Relaxed crystal structures

K2CuBi (Amm2), relaxed in r2SCAN+rVV10:
{"group": "Amm2", "cell": {"a": 6.282, "b": 10.629, "c": 7.939}, "sites": [["K", "4d", 0, 0.1705, 0.338], ["K", "4e", 0.5, 0.1667, 0.6608], ["Cu", "4c", 0.2238, 0, 0.0031], ["Bi", "2a", 0, 0, 0.7326], ["Bi", "2b", 0.5, 0, 0.2441]]}
